Relaxed surfaces of BaSr2As2S6 (Cc)

Miller indices refer to the conventional cell with roughly a = 11.9 Å, b = 11.5 Å, c = 8.3 Å, beta = 93.2°. A slab's termination, or an adsorbate's site, needn't be the most stable one. Unless it was free, the lattice is the bulk crystal's, which may come from another functional.

A (010) slab (8 As, 4 Ba, 24 S and 8 Sr atoms), relaxed in r2SCAN+rVV10:
44
Lattice="8.194 0 0 0.588 12.019 0 0 0 27.3043" pbc="T T F"
As 3.068 9.595 7.945
As 0.453 6.742 8.234
S 2.649 7.326 8.81
S 1.911 11.254 8.905
S 4.948 9.554 9.059
Ba 2.364 2.547 9.259
S 8.247 4.887 9.442
S 7.79 8.2 9.647
S 4.816 1.158 9.944
Sr 7.427 11.092 10.206
Sr 5.319 6.837 10.314
S 3.573 4.602 11.364
Sr 3.572 11.15 11.431
S 0.786 1.356 11.576
Sr 1.308 6.729 11.584
Ba 6.161 2.823 12.059
S 0.858 9.63 12.504
S 4.128 8.393 12.554
S 6.856 6.196 12.889
S 6.258 11.681 12.965
As 1.656 2.138 13.555
As 3.956 5.372 13.561
As 6.047 8.148 13.749
As 8.347 11.381 13.744
S 1.867 5.671 14.339
S 2.465 0.187 14.415
S 7.931 2.383 14.751
S 4.661 3.62 14.801
Ba 2.358 8.833 15.246
Sr 5.111 0.72 15.72
S 5.177 7.366 15.728
Sr 7.375 5.14 15.873
S 7.964 10.611 15.941
Sr 0.928 0.828 16.99
Sr 3.036 5.082 17.099
S 1.013 7.168 17.361
S 3.399 2.191 17.657
S 4.444 10.896 17.862
Ba 6.755 8.557 18.045
S 0.557 3.544 18.246
S 5.714 5.245 18.399
S 6.452 1.317 18.495
As 4.256 0.733 19.07
As 6.871 3.586 19.36

A (010) slab (12 As, 6 Ba, 36 S and 12 Sr atoms), relaxed in r2SCAN+rVV10 with the first 30 atoms held:
66
Lattice="8.194 0 0 0.588 12.019 0 0 0 33.0328" pbc="T T F"
S 6.936 6.345 12.825
S 6.274 11.894 12.876
As 6.106 8.316 13.637
As 8.432 11.568 13.629
As 1.715 2.306 13.667
As 4.041 5.558 13.676
S 1.883 5.884 14.428
S 2.545 0.336 14.479
S 7.975 2.412 14.922
S 4.763 3.781 14.996
Ba 2.512 9.025 15.027
S 5.301 7.514 15.644
S 8.061 10.657 15.731
Sr 5.197 0.743 15.842
Sr 7.365 5.251 15.815
Sr 1.1 0.743 17.191
Sr 3.268 5.251 17.218
S 3.964 10.657 17.302
S 1.204 7.514 17.388
S 0.666 3.781 18.037
Ba 6.609 9.025 18.006
S 3.878 2.412 18.11
S 6.642 0.336 18.554
S 5.98 5.884 18.605
As 5.812 2.306 19.366
As 8.138 5.558 19.357
As 2.009 8.316 19.395
As 4.335 11.568 19.404
S 2.839 6.345 20.208
S 2.177 11.894 20.157
As 3.125 9.789 7.94
As 0.53 6.895 8.194
S 2.721 7.464 8.788
S 1.99 11.48 8.868
S 5.004 9.732 9.043
Ba 2.434 2.78 9.289
S 8.296 5.059 9.421
S 7.852 8.369 9.58
S 4.91 1.409 9.888
Sr 7.469 11.289 10.118
Sr 5.413 6.93 10.234
Sr 3.644 11.368 11.396
S 3.634 4.755 11.498
S 0.89 1.618 11.634
Sr 1.387 6.897 11.554
Ba 6.206 2.945 12.154
S 0.958 9.85 12.335
S 4.196 8.515 12.42
S 8.293 8.515 20.612
S 5.055 9.85 20.698
Ba 2.109 2.945 20.879
S 4.987 1.618 21.399
S 7.731 4.755 21.535
Sr 5.484 6.897 21.479
Sr 7.741 11.368 21.637
Sr 1.316 6.93 22.799
Sr 3.372 11.289 22.915
S 0.813 1.409 23.145
S 3.755 8.369 23.452
S 4.199 5.059 23.612
Ba 6.531 2.78 23.744
S 0.907 9.732 23.99
S 6.818 7.464 24.245
S 6.087 11.48 24.165
As 4.627 6.895 24.839
As 7.222 9.789 25.093
